Relaxed structures from a DFT study of an adlayer of HCOO on Co(0001)

They can include metastable forms and reference structures, such as a clean host or a free molecule. Learned potentials proposed many of the starting structures, and made any amorphous part.

A slab (C7Co64H7O14, net moment 105.5 μB), relaxed in rev-vdW-DF2 with the first 32 atoms held:
92
Lattice="9.913 0 0 -4.9565 8.5849 0 0 0 22.5" pbc="T T F"
Co 0 1.431 6
Co 2.478 1.431 6
Co 4.957 1.431 6
Co 7.435 1.431 6
Co -1.239 3.577 6
Co 1.239 3.577 6
Co 3.717 3.577 6
Co 6.196 3.577 6
Co -2.478 5.723 6
Co 0 5.723 6
Co 2.478 5.723 6
Co 4.957 5.723 6
Co -3.717 7.87 6
Co -1.239 7.87 6
Co 1.239 7.87 6
Co 3.717 7.87 6
Co 1.239 0.715 8.001
Co 3.717 0.715 8.001
Co 6.196 0.715 8.001
Co 8.674 0.715 8.001
Co 0 2.862 8.001
Co 2.478 2.862 8.001
Co 4.957 2.862 8.001
Co 7.435 2.862 8.001
Co -1.239 5.008 8.001
Co 1.239 5.008 8.001
Co 3.717 5.008 8.001
Co 6.196 5.008 8.001
Co -2.478 7.154 8.001
Co 0 7.154 8.001
Co 2.478 7.154 8.001
Co 4.957 7.154 8.001
Co -0.006 1.426 10.008
Co 2.49 1.443 10.027
Co 4.957 1.424 10.044
Co 7.418 1.429 10.037
Co -1.255 3.588 10.027
Co 1.25 3.593 10.039
Co 6.188 3.56 10.036
Co -2.467 5.724 10.024
Co 0.003 5.73 10.035
Co 2.478 5.721 10.044
Co 4.936 5.715 10.025
Co -3.716 7.872 10.016
Co -1.226 7.877 10.037
Co 3.7 7.868 10.017
Co 3.717 3.57 10.063
Co 1.238 7.862 10.061
Co 1.233 0.729 11.943
Co -0.011 2.865 11.91
Co 6.201 5.014 11.925
Co 4.965 7.141 11.941
Co 3.671 0.717 11.997
Co 6.219 0.696 12.024
Co 8.689 0.709 11.964
Co 4.963 2.831 12.012
Co 2.443 2.874 12.022
Co 7.446 2.858 11.995
Co -1.248 5.001 11.991
Co 1.228 5.031 12.002
Co 3.739 4.986 12.026
Co 2.522 7.147 12.006
Co -2.498 7.158 11.96
Co -0.029 7.159 12.017
O 0.047 1.052 13.501
O -3.768 6.693 13.48
O 3.359 0.457 13.918
O 7.718 2.849 13.921
O -1.507 4.975 13.918
O 1.182 4.959 13.945
O 2.787 7.377 13.935
O 6.428 0.615 13.961
O 2.103 2.908 13.975
O 4.992 2.891 13.956
O 4.039 4.927 13.983
O -0.27 7.229 13.951
C -1.858 3.915 14.504
C 1.608 3.934 14.533
C 4.556 3.912 14.542
C -0.957 8.119 14.514
C 2.157 8.309 14.526
C 0.274 1.026 14.835
C 5.906 6.759 14.816
H 4.836 6.938 15.026
H 1.346 0.884 15.059
H -1.869 3.92 15.609
H 1.535 3.919 15.638
H 4.636 3.933 15.646
H -1.013 8.101 15.615
H 2.215 8.334 15.627
O -0.592 1.153 15.671
O -3.152 6.627 15.661

A slab (C7Co64H7O14, net moment 105.8 μB), relaxed in rev-vdW-DF2 with the first 32 atoms held:
92
Lattice="9.913 0 0 -4.9565 8.5849 0 0 0 22.5" pbc="T T F"
Co 0 1.431 6
Co 2.478 1.431 6
Co 4.957 1.431 6
Co 7.435 1.431 6
Co -1.239 3.577 6
Co 1.239 3.577 6
Co 3.717 3.577 6
Co 6.196 3.577 6
Co -2.478 5.723 6
Co 0 5.723 6
Co 2.478 5.723 6
Co 4.957 5.723 6
Co -3.717 7.87 6
Co -1.239 7.87 6
Co 1.239 7.87 6
Co 3.717 7.87 6
Co 1.239 0.715 8.001
Co 3.717 0.715 8.001
Co 6.196 0.715 8.001
Co 8.674 0.715 8.001
Co 0 2.862 8.001
Co 2.478 2.862 8.001
Co 4.957 2.862 8.001
Co 7.435 2.862 8.001
Co -1.239 5.008 8.001
Co 1.239 5.008 8.001
Co 3.717 5.008 8.001
Co 6.196 5.008 8.001
Co -2.478 7.154 8.001
Co 0 7.154 8.001
Co 2.478 7.154 8.001
Co 4.957 7.154 8.001
Co 2.487 1.442 10.038
Co 4.957 1.425 10.033
Co 7.45 1.432 10.039
Co -0.02 1.451 10.024
Co 3.702 3.578 10.027
Co 6.195 3.557 9.998
Co -2.459 5.732 10.004
Co 4.935 5.734 10.009
Co -3.733 7.872 10.018
Co 1.251 7.86 10.027
Co -1.24 3.59 10.056
Co 1.225 3.578 10.055
Co 0.005 5.721 10.056
Co 2.471 5.72 10.052
Co -1.226 7.88 10.052
Co 3.713 7.874 10.058
Co 1.218 0.73 11.918
Co 6.21 4.993 11.851
Co 6.23 0.705 11.963
Co 8.683 0.685 12.026
Co -0.055 2.871 12.04
Co 2.449 2.871 11.99
Co 4.942 2.862 11.959
Co 7.41 2.888 11.971
Co 1.26 4.996 12.035
Co 3.774 4.977 11.983
Co -1.269 5.081 12.024
Co 2.493 7.136 12.02
Co 4.989 7.111 11.991
Co -2.492 7.177 11.951
Co 0.035 7.157 11.982
Co 3.691 0.708 12.074
O 5.091 1.454 13.418
O 2.27 0.113 13.455
O 2.426 2.856 13.945
O 7.324 3.024 13.905
O 4.463 4.705 13.879
O 5.415 6.742 13.938
O -0.103 7.261 13.911
O 8.668 0.506 13.985
O -0.346 2.925 13.998
O 1.417 4.865 13.99
O -1.527 5.527 13.962
O 2.579 7.16 13.972
C -1.489 2.97 14.528
C 1.922 3.856 14.543
C 5.073 5.648 14.47
C -0.812 6.421 14.519
C 3.126 8.127 14.56
C 1.933 0.292 14.766
C 5.113 1.546 14.788
H 0.919 0.718 14.871
H 4.282 2.175 15.146
O 5.939 1.012 15.478
H 5.329 5.497 15.536
H -1.543 2.963 15.632
H 1.937 3.834 15.649
H -0.832 6.476 15.62
O 2.666 0.008 15.681
H 3.125 8.122 15.663

A slab (C7Co64H7O14, net moment 105.4 μB), relaxed in rev-vdW-DF2 with the first 32 atoms held:
92
Lattice="9.913 0 0 -4.9565 8.5849 0 0 0 22.5" pbc="T T F"
Co 0 1.431 6
Co 2.478 1.431 6
Co 4.957 1.431 6
Co 7.435 1.431 6
Co -1.239 3.577 6
Co 1.239 3.577 6
Co 3.717 3.577 6
Co 6.196 3.577 6
Co -2.478 5.723 6
Co 0 5.723 6
Co 2.478 5.723 6
Co 4.957 5.723 6
Co -3.717 7.87 6
Co -1.239 7.87 6
Co 1.239 7.87 6
Co 3.717 7.87 6
Co 1.239 0.715 8.001
Co 3.717 0.715 8.001
Co 6.196 0.715 8.001
Co 8.674 0.715 8.001
Co 0 2.862 8.001
Co 2.478 2.862 8.001
Co 4.957 2.862 8.001
Co 7.435 2.862 8.001
Co -1.239 5.008 8.001
Co 1.239 5.008 8.001
Co 3.717 5.008 8.001
Co 6.196 5.008 8.001
Co -2.478 7.154 8.001
Co 0 7.154 8.001
Co 2.478 7.154 8.001
Co 4.957 7.154 8.001
Co -0.007 1.431 10.035
Co 2.483 1.436 10.034
Co 4.953 1.428 10.047
Co -1.239 3.564 10.034
Co 1.239 3.569 10.044
Co 3.719 3.578 10.043
Co 6.19 3.562 10.029
Co -2.479 5.722 9.979
Co 0.016 5.719 10.02
Co 4.937 5.734 10.022
Co -3.735 7.889 10.021
Co -1.217 7.879 10.02
Co 1.246 7.869 10.044
Co 7.431 1.43 10.057
Co 2.475 5.718 10.052
Co 3.713 7.87 10.056
Co -1.28 5.027 11.917
Co 6.201 5.029 11.901
Co -2.481 7.162 11.873
Co 1.236 0.736 11.981
Co 3.71 0.665 12.006
Co 6.192 0.709 12.008
Co 8.659 0.724 12.017
Co -0.023 2.866 11.995
Co 2.498 2.857 11.998
Co 4.962 2.857 12
Co 7.421 2.885 12.021
Co 1.213 4.982 12.007
Co 3.746 5.02 11.998
Co -0.002 7.117 11.985
Co 2.486 7.131 12.014
Co 5.002 7.169 12.01
O -2.448 5.435 13.599
O 1.208 0.688 13.911
O 6.288 0.726 13.948
O 2.636 2.799 13.935
O 4.873 2.829 13.928
O -0.064 2.97 13.927
O 3.817 5.155 13.949
O -0.216 6.997 13.923
O 3.669 0.371 13.956
O 8.524 0.789 13.962
O 1.084 4.883 13.96
O 2.56 7.001 13.962
O 5.395 7.175 13.966
O 7.334 3.255 14.06
C 7.299 4.439 14.41
C 7.403 0.744 14.529
C 3.756 2.79 14.504
C 0.533 3.902 14.518
C 3.192 6.078 14.531
C -0.734 7.976 14.515
C -4.138 8.252 14.512
H 7.125 4.702 15.47
H 7.396 0.733 15.636
H 3.761 2.753 15.611
H 0.551 3.869 15.626
H 3.206 6.08 15.638
H -0.727 7.961 15.623
H -4.127 8.278 15.62

A slab (C7Co64H7O14, net moment 105.7 μB), relaxed in rev-vdW-DF2 with the first 32 atoms held:
92
Lattice="9.913 0 0 -4.9565 8.5849 0 0 0 22.5" pbc="T T F"
Co 0 1.431 6
Co 2.478 1.431 6
Co 4.957 1.431 6
Co 7.435 1.431 6
Co -1.239 3.577 6
Co 1.239 3.577 6
Co 3.717 3.577 6
Co 6.196 3.577 6
Co -2.478 5.723 6
Co 0 5.723 6
Co 2.478 5.723 6
Co 4.957 5.723 6
Co -3.717 7.87 6
Co -1.239 7.87 6
Co 1.239 7.87 6
Co 3.717 7.87 6
Co 1.239 0.715 8.001
Co 3.717 0.715 8.001
Co 6.196 0.715 8.001
Co 8.674 0.715 8.001
Co 0 2.862 8.001
Co 2.478 2.862 8.001
Co 4.957 2.862 8.001
Co 7.435 2.862 8.001
Co -1.239 5.008 8.001
Co 1.239 5.008 8.001
Co 3.717 5.008 8.001
Co 6.196 5.008 8.001
Co -2.478 7.154 8.001
Co 0 7.154 8.001
Co 2.478 7.154 8.001
Co 4.957 7.154 8.001
Co 2.478 1.443 10.023
Co 4.945 1.417 10.046
Co 7.435 1.427 10.047
Co -0.011 1.459 10.027
Co -1.248 3.592 10.035
Co 1.237 3.583 10.049
Co 6.172 3.559 10.025
Co -2.5 5.716 10.022
Co 0.005 5.721 10.027
Co 2.48 5.718 10.044
Co 4.948 5.721 10.036
Co -3.716 7.887 10.023
Co -1.229 7.86 10.021
Co 1.264 7.866 10.024
Co 3.737 7.869 10.04
Co 3.713 3.577 10.051
Co 1.18 0.772 11.941
Co -2.477 7.147 11.93
Co 3.643 0.652 11.977
Co 6.183 0.69 12.002
Co 8.716 0.708 12.011
Co 4.905 2.79 12.004
Co -0.046 2.95 11.996
Co 2.457 2.857 12.007
Co 7.413 2.877 11.975
Co 6.183 4.917 11.964
Co 1.228 5.037 12.011
Co 3.736 5.003 12.015
Co -1.271 5.097 11.972
Co 2.565 7.142 11.978
Co 5.051 7.138 11.994
Co 0.076 7.196 11.951
O 7.494 1.444 13.426
O 0.691 0.831 13.838
O 3.32 0.125 13.939
O 4.782 2.511 13.947
O -0.319 3.234 13.932
O 6.414 4.552 13.911
O -1.624 5.778 13.895
O 2.847 7.2 13.889
O 0.36 7.7 13.859
O 2.549 2.774 13.963
O 1.058 5.009 13.973
O 3.764 5.154 13.974
O 5.64 7.182 13.959
C 3.664 2.647 14.528
C 0.367 4.117 14.526
C -2.589 5.2 14.482
C 3.303 6.199 14.507
C -0.632 8.166 14.479
C -4.257 8.335 14.482
C 7.474 1.583 14.791
H 6.761 2.375 15.081
O 8.126 0.919 15.555
H 3.672 2.629 15.634
H 0.331 4.113 15.633
H -2.617 5.255 15.588
H 3.313 6.26 15.612
H -0.607 8.11 15.585
H -4.246 8.405 15.584

A slab (C8Co64H8O16, net moment 105.7 μB), relaxed in rev-vdW-DF2 with the first 32 atoms held:
96
Lattice="9.913 0 0 -4.9565 8.5849 0 0 0 22.5" pbc="T T F"
Co 0 1.431 6
Co 2.478 1.431 6
Co 4.957 1.431 6
Co 7.435 1.431 6
Co -1.239 3.577 6
Co 1.239 3.577 6
Co 3.717 3.577 6
Co 6.196 3.577 6
Co -2.478 5.723 6
Co 0 5.723 6
Co 2.478 5.723 6
Co 4.957 5.723 6
Co -3.717 7.87 6
Co -1.239 7.87 6
Co 1.239 7.87 6
Co 3.717 7.87 6
Co 1.239 0.715 8.001
Co 3.717 0.715 8.001
Co 6.196 0.715 8.001
Co 8.674 0.715 8.001
Co 0 2.862 8.001
Co 2.478 2.862 8.001
Co 4.957 2.862 8.001
Co 7.435 2.862 8.001
Co -1.239 5.008 8.001
Co 1.239 5.008 8.001
Co 3.717 5.008 8.001
Co 6.196 5.008 8.001
Co -2.478 7.154 8.001
Co 0 7.154 8.001
Co 2.478 7.154 8.001
Co 4.957 7.154 8.001
Co 0.004 1.429 10.028
Co 2.481 1.432 10.034
Co 4.96 1.429 10.028
Co 7.437 1.432 10.034
Co -1.243 3.577 10.034
Co 1.234 3.576 10.028
Co 3.714 3.577 10.034
Co 6.191 3.576 10.028
Co -2.476 5.724 10.034
Co 0.004 5.721 10.028
Co 2.481 5.724 10.034
Co 4.96 5.721 10.028
Co -3.722 7.868 10.028
Co -1.243 7.87 10.034
Co 1.234 7.868 10.028
Co 3.713 7.87 10.034
Co 1.259 0.715 11.983
Co 3.736 0.713 11.987
Co 6.215 0.715 11.983
Co 8.692 0.713 11.987
Co -0.022 2.861 11.983
Co 2.457 2.859 11.987
Co 4.935 2.861 11.984
Co 7.413 2.859 11.987
Co -1.22 5.005 11.987
Co 1.259 5.007 11.983
Co 3.736 5.005 11.987
Co 6.215 5.007 11.983
Co -2.499 7.152 11.987
Co -0.022 7.153 11.983
Co 2.457 7.152 11.987
Co 4.935 7.154 11.983
O 3.829 0.622 13.921
O 8.786 0.623 13.922
O 1.353 0.787 13.915
O 6.309 0.787 13.916
O 2.365 2.769 13.922
O 7.321 2.768 13.922
O -0.116 2.933 13.916
O 4.84 2.933 13.916
O -1.128 4.915 13.921
O 3.829 4.915 13.922
O 1.353 5.08 13.916
O 6.309 5.08 13.916
O -2.592 7.061 13.922
O 2.365 7.061 13.922
O -0.116 7.226 13.916
O 4.841 7.226 13.916
C 1.849 1.782 14.496
C 6.806 1.782 14.497
C -0.613 3.928 14.497
C 4.344 3.928 14.497
C -3.107 6.074 14.496
C 1.849 6.074 14.497
C -0.613 8.22 14.496
C 4.345 8.221 14.497
H 1.836 1.784 15.604
H 6.793 1.784 15.604
H -0.601 3.93 15.604
H 4.357 3.93 15.604
H -3.12 6.077 15.604
H 1.835 6.077 15.604
H -0.6 8.223 15.604
H 4.358 8.223 15.604

A slab (C8Co64H8O16, net moment 106.8 μB), relaxed in rev-vdW-DF2 with the first 32 atoms held:
96
Lattice="9.913 0 0 -4.9565 8.5849 0 0 0 22.5" pbc="T T F"
Co 0 1.431 6
Co 2.478 1.431 6
Co 4.957 1.431 6
Co 7.435 1.431 6
Co -1.239 3.577 6
Co 1.239 3.577 6
Co 3.717 3.577 6
Co 6.196 3.577 6
Co -2.478 5.723 6
Co 0 5.723 6
Co 2.478 5.723 6
Co 4.957 5.723 6
Co -3.717 7.87 6
Co -1.239 7.87 6
Co 1.239 7.87 6
Co 3.717 7.87 6
Co 1.239 0.715 8.001
Co 3.717 0.715 8.001
Co 6.196 0.715 8.001
Co 8.674 0.715 8.001
Co 0 2.862 8.001
Co 2.478 2.862 8.001
Co 4.957 2.862 8.001
Co 7.435 2.862 8.001
Co -1.239 5.008 8.001
Co 1.239 5.008 8.001
Co 3.717 5.008 8.001
Co 6.196 5.008 8.001
Co -2.478 7.154 8.001
Co 0 7.154 8.001
Co 2.478 7.154 8.001
Co 4.957 7.154 8.001
Co 0.004 1.428 10.002
Co 2.486 1.435 10.023
Co 4.944 1.447 10.037
Co 7.417 1.452 10.029
Co -1.255 3.57 10.034
Co 1.242 3.567 10.011
Co 3.711 3.578 10.049
Co -2.48 5.735 10.01
Co -0.005 5.738 10.04
Co 2.49 5.726 10.022
Co 4.952 5.728 10.037
Co 1.227 7.846 10.05
Co -3.71 7.856 10.007
Co 3.71 7.862 10
Co 6.205 3.596 10.061
Co -1.22 7.872 10.086
Co 1.241 0.69 11.912
Co 6.178 0.675 11.926
Co 8.656 0.714 11.896
Co -0.037 2.836 11.949
Co -1.252 4.978 11.928
Co 1.256 4.972 11.906
Co 4.973 2.901 11.981
Co 3.743 5.011 12.002
Co 6.197 5.091 11.987
Co -2.455 7.147 11.978
Co 2.503 7.153 11.968
Co 4.947 7.228 11.973
Co 3.752 0.729 12.053
Co 2.471 2.881 12.057
Co 7.38 2.823 12.225
Co 0.023 7.053 12.285
O 2.303 1.346 13.426
O -1.072 1.97 13.432
O 5.069 0.153 13.489
O 5.977 2.775 13.65
O 1.627 3.953 13.673
O -1.18 4.577 13.828
O 6.152 5.38 13.903
O 2.58 7.388 13.894
O 4.797 7.702 13.941
O 3.616 4.903 14.03
O -2.442 7.185 13.958
O 0.251 6.252 14.171
C 2.536 4.443 14.447
C -3.149 6.289 14.512
C 3.67 7.55 14.5
C -0.441 5.279 14.572
C 2.256 1.305 14.783
C -1.069 1.862 14.808
C 5.077 0.067 14.859
C 5.9 3.125 14.955
H 1.526 0.57 15.15
H 7.941 1.345 15.171
H -0.816 8.219 15.237
H 4.855 3.157 15.299
O 5.992 0.438 15.546
O 2.967 1.99 15.48
O -0.152 2.253 15.481
H 2.314 4.448 15.527
H -0.413 5.007 15.644
H -3.213 6.287 15.616
H 3.632 7.587 15.605
O 6.856 3.325 15.67

A slab (C8Co64H8O16, net moment 106.2 μB), relaxed in rev-vdW-DF2 with the first 32 atoms held:
96
Lattice="9.913 0 0 -4.9565 8.5849 0 0 0 22.5" pbc="T T F"
Co 0 1.431 6
Co 2.478 1.431 6
Co 4.957 1.431 6
Co 7.435 1.431 6
Co -1.239 3.577 6
Co 1.239 3.577 6
Co 3.717 3.577 6
Co 6.196 3.577 6
Co -2.478 5.723 6
Co 0 5.723 6
Co 2.478 5.723 6
Co 4.957 5.723 6
Co -3.717 7.87 6
Co -1.239 7.87 6
Co 1.239 7.87 6
Co 3.717 7.87 6
Co 1.239 0.715 8.001
Co 3.717 0.715 8.001
Co 6.196 0.715 8.001
Co 8.674 0.715 8.001
Co 0 2.862 8.001
Co 2.478 2.862 8.001
Co 4.957 2.862 8.001
Co 7.435 2.862 8.001
Co -1.239 5.008 8.001
Co 1.239 5.008 8.001
Co 3.717 5.008 8.001
Co 6.196 5.008 8.001
Co -2.478 7.154 8.001
Co 0 7.154 8.001
Co 2.478 7.154 8.001
Co 4.957 7.154 8.001
Co -0.012 1.426 10.041
Co 2.456 1.419 10.017
Co 4.962 1.439 10.022
Co 7.429 1.43 10.015
Co -1.235 3.592 10.002
Co 1.233 3.58 10.012
Co 3.728 3.581 10.038
Co 0.008 5.724 10.045
Co 2.487 5.725 10.039
Co -1.229 7.849 10.001
Co -3.716 7.874 10.021
Co 1.239 7.857 10.022
Co 3.708 7.876 10.045
Co 6.189 3.601 10.059
Co -2.488 5.719 10.083
Co 4.979 5.726 10.065
Co 3.708 0.709 11.906
Co 6.162 0.688 11.94
Co 2.492 2.832 11.936
Co -0.026 2.875 11.948
Co 7.463 2.874 11.925
Co 1.192 0.75 12.016
Co 8.59 0.754 12.014
Co 1.304 4.946 11.991
Co -1.203 5.027 11.993
Co 3.756 5.004 11.973
Co 0.02 7.145 12.002
Co 2.476 7.131 12.012
Co -2.469 7.22 11.963
Co 4.935 7.213 11.965
Co 4.932 2.832 12.064
Co 6.22 5.099 12.233
O 6.328 3.356 13.413
O 3.625 1.919 13.455
O 5.995 0.787 13.886
O -0.097 2.857 13.853
O 1.58 4.641 13.926
O 3.811 4.703 13.913
O -1.08 5.091 13.906
O 0.093 6.997 13.937
O -2.457 7.493 13.882
O 4.773 7.48 13.873
O 1.192 1.046 13.971
O 8.211 0.996 13.969
O 2.592 7.062 14.001
O 6.284 5.627 14.179
C 7.084 0.848 14.513
C 0.521 1.976 14.496
C 2.694 4.639 14.504
C -0.426 5.991 14.492
C 3.727 7.245 14.516
C -3.088 6.674 14.603
H 3.74 0.417 14.847
C 3.608 1.503 14.758
C 6.272 3.443 14.805
H 5.24 3.614 15.134
O 7.224 3.256 15.514
H 7.043 0.79 15.614
H 0.496 2.035 15.599
H 2.698 4.583 15.605
H -0.34 5.914 15.592
H 3.806 7.219 15.62
O 3.459 2.263 15.689
H -3.12 6.874 15.692

A slab (C8Co64H8O16, net moment 106.8 μB), relaxed in rev-vdW-DF2 with the first 32 atoms held:
96
Lattice="9.913 0 0 -4.9565 8.5849 0 0 0 22.5" pbc="T T F"
Co 0 1.431 6
Co 2.478 1.431 6
Co 4.957 1.431 6
Co 7.435 1.431 6
Co -1.239 3.577 6
Co 1.239 3.577 6
Co 3.717 3.577 6
Co 6.196 3.577 6
Co -2.478 5.723 6
Co 0 5.723 6
Co 2.478 5.723 6
Co 4.957 5.723 6
Co -3.717 7.87 6
Co -1.239 7.87 6
Co 1.239 7.87 6
Co 3.717 7.87 6
Co 1.239 0.715 8.001
Co 3.717 0.715 8.001
Co 6.196 0.715 8.001
Co 8.674 0.715 8.001
Co 0 2.862 8.001
Co 2.478 2.862 8.001
Co 4.957 2.862 8.001
Co 7.435 2.862 8.001
Co -1.239 5.008 8.001
Co 1.239 5.008 8.001
Co 3.717 5.008 8.001
Co 6.196 5.008 8.001
Co -2.478 7.154 8.001
Co 0 7.154 8.001
Co 2.478 7.154 8.001
Co 4.957 7.154 8.001
Co 0.005 1.443 9.995
Co 2.484 1.427 10.024
Co 1.234 3.583 10.025
Co 3.719 3.58 10.007
Co -2.484 5.733 10.018
Co 0.007 5.713 9.994
Co 2.481 5.723 10.04
Co 4.954 5.726 10.039
Co -3.725 7.868 10.014
Co -1.249 7.878 10.032
Co 1.256 7.878 10.049
Co 3.713 7.866 10.017
Co 4.962 1.425 10.068
Co 7.42 1.459 10.067
Co -1.263 3.57 10.062
Co 6.208 3.586 10.081
Co 1.205 0.714 11.945
Co 8.716 0.731 11.906
Co 2.468 2.841 11.945
Co -0.006 7.112 11.92
Co -0.022 2.881 11.967
Co 4.929 2.873 11.955
Co -1.229 5.039 11.953
Co 1.26 4.991 11.973
Co 3.731 4.96 11.988
Co 6.204 5.077 12.007
Co 2.496 7.124 11.998
Co -2.481 7.157 11.958
Co 4.933 7.196 11.976
Co 3.746 0.698 12.075
Co 6.21 0.666 12.119
Co 7.351 2.887 12.337
O 2.288 1.469 13.432
O 0.002 8.329 13.447
O 7.73 1.183 13.498
O -1.047 3.802 13.49
O 5.707 2.782 13.671
O 1.398 4.672 13.888
O 6.368 5.262 13.928
O -2.396 7.181 13.906
O 4.797 7.383 13.923
O 3.635 4.699 13.951
O 2.566 7.171 13.999
C 2.501 4.662 14.508
C -3.004 6.239 14.507
C 3.713 7.205 14.539
C 7.909 1.085 14.845
C 2.036 1.367 14.781
C -0.773 4.025 14.827
C -0.059 8.027 14.792
H 1.527 0.425 15.031
C 5.575 2.976 14.99
H 0.006 6.943 14.975
H 4.53 2.928 15.331
H -0.382 3.123 15.317
H 6.979 0.886 15.391
O 9.004 1.149 15.357
O -0.957 5.082 15.371
O 4.796 0.297 15.632
O 2.336 2.231 15.562
H 2.46 4.64 15.608
H -3.072 6.285 15.606
H 3.767 7.109 15.638
O 6.525 3.131 15.731

A slab (C9Co64H9O18, net moment 107.6 μB), relaxed in rev-vdW-DF2 with the first 32 atoms held:
100
Lattice="9.913 0 0 -4.9565 8.5849 0 0 0 22.5" pbc="T T F"
Co 0 1.431 6
Co 2.478 1.431 6
Co 4.957 1.431 6
Co 7.435 1.431 6
Co -1.239 3.577 6
Co 1.239 3.577 6
Co 3.717 3.577 6
Co 6.196 3.577 6
Co -2.478 5.723 6
Co 0 5.723 6
Co 2.478 5.723 6
Co 4.957 5.723 6
Co -3.717 7.87 6
Co -1.239 7.87 6
Co 1.239 7.87 6
Co 3.717 7.87 6
Co 1.239 0.715 8.001
Co 3.717 0.715 8.001
Co 6.196 0.715 8.001
Co 8.674 0.715 8.001
Co 0 2.862 8.001
Co 2.478 2.862 8.001
Co 4.957 2.862 8.001
Co 7.435 2.862 8.001
Co -1.239 5.008 8.001
Co 1.239 5.008 8.001
Co 3.717 5.008 8.001
Co 6.196 5.008 8.001
Co -2.478 7.154 8.001
Co 0 7.154 8.001
Co 2.478 7.154 8.001
Co 4.957 7.154 8.001
Co 0.012 1.416 10.037
Co 2.475 1.432 10.026
Co 4.982 1.444 10.018
Co 7.427 1.434 10.044
Co -1.235 3.568 10.021
Co 1.235 3.579 10.047
Co 3.719 3.575 10.042
Co 6.205 3.577 10.032
Co -2.484 5.717 10.008
Co -0.006 5.728 9.997
Co -3.711 7.869 10.044
Co -1.245 7.873 9.978
Co 1.238 7.897 10.018
Co 3.713 7.865 10.03
Co 2.462 5.722 10.089
Co 4.946 5.721 10.055
Co 3.792 0.715 11.896
Co 8.669 0.714 11.944
Co -1.24 4.982 11.933
Co -0.025 7.184 11.914
Co 0.002 2.808 11.966
Co 2.504 2.888 12.021
Co 4.982 2.898 11.977
Co 7.466 2.876 12.015
Co 6.192 5 11.961
Co -2.428 7.101 11.958
Co 4.937 7.145 12.022
Co 2.452 7.196 12.017
Co 1.26 0.697 12.091
Co 6.212 0.777 12.107
Co 1.162 4.987 12.052
Co 3.666 5.004 12.096
O 2.758 1.35 13.397
O 3.677 6.49 13.433
O -3.604 7.649 13.437
O 2.181 4.168 13.515
O 1.091 6.535 13.65
O 8.869 0.588 13.864
O 0.296 2.36 13.859
O 4.792 3.191 13.922
O -1.164 4.957 13.868
O 5.984 5.077 13.916
O -0.837 7.565 13.853
O 6.202 0.697 13.978
O 7.636 3.024 14.002
C 0.152 6.995 14.388
C -0.347 1.445 14.463
C -1.671 4.005 14.518
C 5.379 4.143 14.513
C 3.097 1.21 14.722
C 3.437 6.588 14.803
C -3.514 7.323 14.784
H 4.181 1.211 14.852
C 1.976 4.012 14.878
H -2.533 6.889 15.018
H 3.039 7.567 15.101
C 6.394 1.017 15.235
H 2.783 3.42 15.323
H 5.979 1.997 15.534
O 1.048 4.464 15.489
O 3.608 5.648 15.535
H 0.242 6.894 15.48
O 2.289 1.117 15.608
H -0.279 1.393 15.56
H -1.575 4.039 15.618
H 5.391 4.143 15.614
O 5.532 7.543 15.581
O 6.924 0.295 16.071

A slab (C9Co64H9O18, net moment 108.1 μB), relaxed in rev-vdW-DF2 with the first 32 atoms held:
100
Lattice="9.913 0 0 -4.9565 8.5849 0 0 0 22.5" pbc="T T F"
Co 0 1.431 6
Co 2.478 1.431 6
Co 4.957 1.431 6
Co 7.435 1.431 6
Co -1.239 3.577 6
Co 1.239 3.577 6
Co 3.717 3.577 6
Co 6.196 3.577 6
Co -2.478 5.723 6
Co 0 5.723 6
Co 2.478 5.723 6
Co 4.957 5.723 6
Co -3.717 7.87 6
Co -1.239 7.87 6
Co 1.239 7.87 6
Co 3.717 7.87 6
Co 1.239 0.715 8.001
Co 3.717 0.715 8.001
Co 6.196 0.715 8.001
Co 8.674 0.715 8.001
Co 0 2.862 8.001
Co 2.478 2.862 8.001
Co 4.957 2.862 8.001
Co 7.435 2.862 8.001
Co -1.239 5.008 8.001
Co 1.239 5.008 8.001
Co 3.717 5.008 8.001
Co 6.196 5.008 8.001
Co -2.478 7.154 8.001
Co 0 7.154 8.001
Co 2.478 7.154 8.001
Co 4.957 7.154 8.001
Co -0.006 1.462 9.977
Co 3.719 3.547 10.041
Co -1.25 3.576 10.047
Co 1.252 3.585 10.047
Co -0.02 5.728 10.012
Co 2.46 5.729 9.975
Co 4.952 5.708 9.987
Co -3.706 7.869 9.978
Co 3.721 7.879 9.955
Co 2.51 1.436 10.07
Co 7.404 1.425 10.076
Co 6.188 3.562 10.056
Co -2.492 5.725 10.057
Co -1.243 7.894 10.076
Co 1.25 7.888 10.069
Co 4.964 1.399 10.174
Co 1.191 0.708 11.847
Co 8.721 0.705 11.89
Co 3.696 5.003 11.877
Co 1.216 5.064 11.937
Co 2.584 7.119 11.901
Co 4.97 7.138 11.859
Co 0.038 2.906 11.971
Co -1.261 5.012 11.976
Co 6.178 5.016 12.045
Co 0.008 7.141 11.962
Co -2.526 7.155 12.029
Co 2.441 2.869 12.122
Co 4.972 2.862 12.054
Co 7.474 2.864 12.066
Co 3.677 0.733 12.319
Co 6.304 0.564 12.395
O 7.954 1.457 13.53
O 3.616 3.92 13.461
O 5.9 6.512 13.486
O -1.211 7.611 13.49
O 5.087 1.56 13.611
O 0.728 0.529 13.738
O 6.523 3.825 13.684
O 3.134 6.778 13.792
O 2.601 1.678 13.886
O 0.231 3.096 13.942
O 1.062 5.169 13.885
O -1.571 5.049 14.01
O 1.319 8.005 14.187
C 1.569 1.153 14.424
C 0.599 4.172 14.502
C -2.517 4.367 14.462
C 2.254 7.254 14.572
C 3.712 4.064 14.811
C 5.59 6.693 14.801
C -1.184 7.377 14.834
C 8.272 1.498 14.851
C 5.069 1.584 14.983
H 5.028 7.611 14.996
H 4.699 4.424 15.12
H -0.349 6.737 15.134
H 8.261 2.512 15.26
H 4.145 1.165 15.398
O 8.57 0.539 15.523
H 1.429 1.26 15.509
H 7.31 4.165 15.535
O 2.828 3.791 15.59
H 0.484 4.245 15.594
H 2.303 6.974 15.637
O -1.986 7.863 15.597
O 5.947 2.049 15.667
O 5.898 5.9 15.666
